Relaxed crystal structures

RbFeS2 (Immm), relaxed in r2SCAN+rVV10:
{"group": "Immm", "cell": {"a": 5.385, "b": 6.856, "c": 11.225}, "sites": [["Rb", "4i", 0, 0, 0.3285], ["Fe", "4e", 0.2493, 0, 0], ["S", "4g", 0, 0.2568, 0], ["S", "4j", 0.5, 0, 0.1584]]}

RbFeSe2 (Immm), relaxed in r2SCAN+rVV10:
{"group": "Immm", "cell": {"a": 5.623, "b": 7.13, "c": 11.549}, "sites": [["Rb", "4i", 0, 0, 0.3278], ["Fe", "4e", 0.2495, 0, 0], ["Se", "4g", 0, 0.2633, 0], ["Se", "4j", 0.5, 0, 0.1643]]}

CuFeS2 (P-4m2), relaxed in r2SCAN+rVV10:
{"group": "P-4m2", "cell": {"a": 3.706, "c": 5.168}, "sites": [["Fe", "1a", 0, 0, 0], ["Cu", "1c", 0.5, 0.5, 0.5], ["S", "2g", 0, 0.5, 0.2481]]}

RbFeSeS (Immm), relaxed in r2SCAN+rVV10:
{"group": "Immm", "cell": {"a": 5.511, "b": 7.063, "c": 11.237}, "sites": [["Rb", "4i", 0, 0, 0.3218], ["Fe", "4e", 0.2556, 0, 0], ["Se", "4g", 0, 0.2655, 0], ["S", "4j", 0.5, 0, 0.1579]]}

Fe2SeS2 (Imm2), relaxed in r2SCAN+rVV10:
{"group": "Imm2", "cell": {"a": 3.667, "b": 10.942, "c": 5.307}, "sites": [["Fe", "4d", 0, 0.3319, 0], ["S", "4d", 0, 0.1663, 0.2424], ["Se", "2b", 0, 0.5, 0.2554]]}

BaFe2S4 (Imm2), relaxed in r2SCAN+rVV10:
{"group": "Imm2", "cell": {"a": 5.306, "b": 6.68, "c": 10.062}, "sites": [["Ba", "2a", 0, 0, 0.335], ["Fe", "4c", 0.25, 0, -0.017], ["S", "4d", 0, 0.2621, -0.0102], ["S", "2b", 0, 0.5, 0.6607], ["S", "2b", 0, 0.5, 0.3076]]}

LiFeS2 (I-42d), relaxed in r2SCAN+rVV10:
{"group": "I-42d", "cell": {"a": 5.508, "c": 10.236}, "sites": [["Li", "4a", 0, 0, 0], ["Fe", "4b", 0, 0, 0.5], ["S", "8d", 0.2803, 0.25, 0.125]]}
